Relaxed structures from a DFT study of B on Mg's site next to a vacancy of O in MgO (Fm-3m)

They can include metastable forms, forms that only their symmetry keeps from distorting, and reference structures, such as a clean host or a free molecule. Many lattices were held, and may come from another functional. Learned potentials proposed many of the starting structures, and made any amorphous part.

A supercell with the defect (1 B, 38 Mg and 38 O atoms, charge +3), relaxed in r2SCAN:
77
Lattice="-6.3057 4.2038 -6.3057 4.2038 6.3057 -6.3057 6.3057 -4.2038 -6.3057" pbc="T T T"
O 4.18 6.319 -16.802
Mg 2.119 4.188 -14.694
O 4.225 4.215 -14.68
Mg 6.327 4.251 -14.747
O 2.1 6.235 -14.726
O 4.262 1.747 -12.605
Mg 2.06 2.029 -12.605
O -0.035 2.115 -12.614
O 8.391 2.081 -12.615
Mg 10.477 2.109 -12.6
Mg 6.398 2.205 -12.626
O 2.145 4.144 -12.609
Mg 0.018 4.188 -12.623
O 6.294 4.212 -12.618
Mg 4.217 4.331 -12.596
O -0.007 6.264 -12.614
Mg 2.079 6.263 -12.604
Mg 0.058 8.464 -12.616
B 4.716 0.514 -12.101
O 4.291 0.09 -10.837
Mg -2.108 4.199 -10.696
Mg 2.06 0.015 -10.592
O 8.419 -0.019 -10.529
O -2.11 2.145 -10.458
Mg -0.02 2.107 -10.503
O 2.119 2.106 -10.511
O 6.298 2.088 -10.531
Mg 8.412 2.091 -10.502
O -0.049 4.199 -10.466
Mg 2.112 4.195 -10.525
O 4.218 4.206 -10.526
Mg 6.325 4.226 -10.488
O -2.093 6.259 -10.467
Mg 0.002 6.305 -10.532
O 2.089 6.27 -10.507
Mg -2.074 8.429 -10.525
O 0.017 8.427 -10.512
Mg 6.411 -0.025 -10.413
Mg 4.19 2.203 -10.412
O 4.185 -2.072 -8.453
O 2.126 0.026 -8.454
Mg 6.267 -2.103 -8.41
Mg 0.011 0 -8.422
O 6.293 -0.021 -8.415
Mg -2.114 1.911 -8.356
Mg 2.101 2.092 -8.401
O 4.216 2.089 -8.415
Mg 6.306 2.086 -8.388
O -0.055 2.176 -8.386
Mg -4.387 4.202 -8.358
Mg 0.155 4.206 -8.438
O 2.117 4.197 -8.371
Mg 4.211 4.212 -8.388
O 6.343 4.241 -8.411
O -0.051 6.25 -8.384
O -4.127 6.258 -8.388
Mg 2.107 6.317 -8.436
O 4.146 6.312 -8.425
Mg -2.088 6.458 -8.44
Mg 4.2 0.004 -8.337
Mg 4.208 -2.097 -6.324
O 0.019 0.016 -6.307
Mg 2.086 0.031 -6.323
O 4.183 0.003 -6.339
O -2.11 1.977 -6.338
Mg -0.078 2.074 -6.299
O 2.07 2.134 -6.307
Mg 4.232 2.118 -6.316
O -4.323 4.207 -6.339
Mg 2.235 4.187 -6.291
O 4.23 4.187 -6.301
O -0.36 4.256 -6.3
Mg -2.107 2.058 -4.288
Mg -0.016 0.014 -4.204
O 2.145 0.008 -4.15
O -0.005 2.123 -4.207
Mg 2.11 2.082 -4.205

A supercell with the defect (1 B, 38 Mg and 38 O atoms, charge +3), relaxed in HSE06:
77
Lattice="-6.3057 4.2038 -6.3057 4.2038 6.3057 -6.3057 6.3057 -4.2038 -6.3057" pbc="T T T"
O 4.178 6.319 -16.801
Mg 2.119 4.187 -14.694
O 4.226 4.216 -14.68
Mg 6.328 4.252 -14.748
O 2.099 6.233 -14.726
O 4.263 1.742 -12.605
Mg 2.059 2.028 -12.605
O -0.036 2.116 -12.614
O 8.391 2.08 -12.616
Mg 10.476 2.109 -12.6
Mg 6.399 2.207 -12.627
O 2.147 4.142 -12.609
Mg 0.019 4.188 -12.622
O 6.293 4.212 -12.619
Mg 4.217 4.333 -12.596
O -0.008 6.262 -12.614
Mg 2.078 6.263 -12.603
Mg 0.059 8.465 -12.616
B 4.722 0.519 -12.098
O 4.293 0.092 -10.842
Mg -2.108 4.198 -10.698
Mg 2.059 0.015 -10.594
O 8.42 -0.02 -10.529
O -2.11 2.146 -10.456
Mg -0.021 2.108 -10.502
O 2.119 2.107 -10.51
O 6.298 2.088 -10.531
Mg 8.411 2.091 -10.502
O -0.051 4.198 -10.464
Mg 2.112 4.195 -10.526
O 4.219 4.206 -10.527
Mg 6.325 4.227 -10.487
O -2.093 6.257 -10.465
Mg 0.001 6.305 -10.532
O 2.088 6.269 -10.507
Mg -2.074 8.429 -10.525
O 0.017 8.427 -10.512
Mg 6.412 -0.025 -10.412
Mg 4.19 2.204 -10.411
O 4.184 -2.071 -8.455
O 2.127 0.026 -8.456
Mg 6.266 -2.103 -8.41
Mg 0.012 0.001 -8.422
O 6.293 -0.021 -8.415
Mg -2.113 1.906 -8.355
Mg 2.101 2.092 -8.401
O 4.216 2.089 -8.415
Mg 6.306 2.086 -8.388
O -0.057 2.179 -8.385
Mg -4.391 4.203 -8.357
Mg 0.158 4.207 -8.438
O 2.119 4.197 -8.37
Mg 4.212 4.212 -8.388
O 6.345 4.243 -8.41
O -0.052 6.248 -8.384
O -4.124 6.257 -8.388
Mg 2.107 6.317 -8.437
O 4.144 6.313 -8.426
Mg -2.087 6.461 -8.44
Mg 4.2 0.004 -8.336
Mg 4.208 -2.097 -6.323
O 0.02 0.016 -6.308
Mg 2.086 0.032 -6.323
O 4.182 0.003 -6.339
O -2.111 1.974 -6.339
Mg -0.079 2.074 -6.299
O 2.069 2.134 -6.307
Mg 4.232 2.118 -6.316
O -4.327 4.207 -6.339
Mg 2.237 4.187 -6.29
O 4.231 4.186 -6.301
O -0.365 4.257 -6.3
Mg -2.107 2.057 -4.29
Mg -0.016 0.014 -4.204
O -0.005 2.123 -4.206
Mg 2.11 2.081 -4.204
O 2.146 0.008 -4.148

A supercell with the defect (1 B, 38 Mg and 38 O atoms, charge +3), relaxed in PBEsol:
77
Lattice="-6.3057 4.2038 -6.3057 4.2038 6.3057 -6.3057 6.3057 -4.2038 -6.3057" pbc="T T T"
O 4.181 6.319 -16.802
Mg 2.118 4.188 -14.695
O 4.224 4.214 -14.68
Mg 6.325 4.249 -14.746
O 2.1 6.237 -14.726
O 4.253 1.743 -12.61
Mg 2.061 2.031 -12.604
O -0.033 2.114 -12.613
O 8.391 2.081 -12.615
Mg 10.48 2.107 -12.601
Mg 6.394 2.201 -12.625
O 2.145 4.143 -12.609
Mg 0.018 4.19 -12.622
O 6.292 4.211 -12.618
Mg 4.215 4.326 -12.597
O -0.006 6.267 -12.613
Mg 2.081 6.265 -12.605
Mg 0.059 8.462 -12.615
O 4.284 0.083 -10.833
Mg -2.108 4.199 -10.689
Mg 2.064 0.013 -10.589
O 8.42 -0.017 -10.529
O -2.109 2.144 -10.458
Mg -0.017 2.106 -10.503
O 2.119 2.107 -10.51
O 6.295 2.085 -10.534
Mg 8.412 2.093 -10.502
O -0.049 4.2 -10.466
Mg 2.11 4.197 -10.523
O 4.218 4.207 -10.527
Mg 6.323 4.225 -10.49
O -2.093 6.259 -10.466
Mg 0.003 6.308 -10.531
O 2.09 6.272 -10.507
Mg -2.074 8.428 -10.523
O 0.017 8.426 -10.511
Mg 6.408 -0.024 -10.416
Mg 4.189 2.201 -10.415
O 4.186 -2.073 -8.454
O 2.126 0.025 -8.455
Mg 6.272 -2.104 -8.409
Mg 0.011 0.002 -8.421
O 6.294 -0.019 -8.414
Mg -2.112 1.92 -8.357
Mg 2.101 2.093 -8.401
O 4.215 2.089 -8.414
Mg 6.307 2.088 -8.388
O -0.053 2.176 -8.387
Mg -4.377 4.201 -8.358
Mg 0.148 4.207 -8.435
O 2.117 4.199 -8.371
Mg 4.213 4.213 -8.389
O 6.343 4.24 -8.412
O -4.129 6.259 -8.389
O -0.051 6.251 -8.384
Mg 2.106 6.318 -8.435
O 4.148 6.312 -8.424
Mg -2.09 6.451 -8.437
Mg 4.201 0.004 -8.343
Mg 4.208 -2.096 -6.324
O 0.019 0.017 -6.307
Mg 2.087 0.03 -6.323
O 4.184 0.004 -6.339
O -2.109 1.987 -6.338
Mg -0.074 2.076 -6.299
O 2.068 2.134 -6.306
Mg 4.23 2.117 -6.315
O -4.312 4.206 -6.339
O -0.364 4.25 -6.307
Mg 2.23 4.189 -6.291
O 4.233 4.187 -6.301
B -1.601 4.706 -5.801
Mg -2.106 2.061 -4.286
Mg -0.014 0.014 -4.204
O -0.004 2.124 -4.206
Mg 2.109 2.084 -4.205
O 2.145 0.008 -4.15

A supercell with the defect (1 B, 38 Mg and 38 O atoms, charge +3), relaxed in RPBE:
77
Lattice="-6.3057 4.2038 -6.3057 4.2038 6.3057 -6.3057 6.3057 -4.2038 -6.3057" pbc="T T T"
O 4.183 6.318 -16.803
Mg 2.117 4.187 -14.696
O 4.223 4.211 -14.68
Mg 6.324 4.246 -14.744
O 2.101 6.239 -14.725
O 4.249 1.743 -12.615
Mg 2.062 2.032 -12.604
O -0.032 2.113 -12.613
O 8.39 2.081 -12.615
Mg 10.484 2.106 -12.602
Mg 6.392 2.2 -12.625
O 2.144 4.141 -12.608
Mg 0.017 4.191 -12.621
O 6.292 4.21 -12.618
Mg 4.213 4.32 -12.597
O -0.006 6.27 -12.613
Mg 2.083 6.268 -12.606
Mg 0.059 8.46 -12.615
O 4.281 0.08 -10.83
Mg -2.107 4.199 -10.682
Mg 2.066 0.011 -10.588
O 8.419 -0.017 -10.53
O -2.109 2.146 -10.456
Mg -0.015 2.106 -10.504
O 2.119 2.106 -10.51
O 6.294 2.086 -10.534
Mg 8.413 2.095 -10.502
O -0.051 4.201 -10.464
Mg 2.108 4.197 -10.521
O 4.218 4.206 -10.527
Mg 6.323 4.224 -10.491
O -2.095 6.258 -10.465
Mg 0.002 6.309 -10.53
O 2.09 6.273 -10.508
Mg -2.075 8.426 -10.521
O 0.017 8.425 -10.51
Mg 6.408 -0.022 -10.418
Mg 4.189 2.2 -10.416
O 4.186 -2.073 -8.455
O 2.126 0.025 -8.457
Mg 6.275 -2.106 -8.408
Mg 0.011 0.003 -8.42
O 6.294 -0.019 -8.414
Mg -2.112 1.929 -8.358
Mg 2.1 2.095 -8.402
O 4.215 2.09 -8.415
Mg 6.308 2.091 -8.388
O -0.055 2.178 -8.388
Mg -4.368 4.2 -8.359
Mg 0.14 4.207 -8.433
O 2.115 4.199 -8.371
Mg 4.213 4.213 -8.389
O 6.345 4.241 -8.413
O -0.054 6.249 -8.383
O -4.128 6.256 -8.389
Mg 2.105 6.318 -8.435
O 4.151 6.311 -8.424
Mg -2.092 6.443 -8.435
Mg 4.201 0.003 -8.348
Mg 4.209 -2.096 -6.323
O 0.019 0.017 -6.307
Mg 2.088 0.029 -6.323
O 4.184 0.004 -6.338
O -2.108 2.001 -6.34
Mg -0.072 2.078 -6.299
O 2.066 2.135 -6.306
Mg 4.228 2.116 -6.315
O -4.298 4.204 -6.34
O -0.364 4.247 -6.311
Mg 2.225 4.191 -6.292
O 4.233 4.187 -6.3
B -1.605 4.703 -5.803
Mg -2.105 2.063 -4.285
Mg -0.013 0.014 -4.204
O -0.003 2.124 -4.206
Mg 2.109 2.084 -4.204
O 2.147 0.007 -4.148
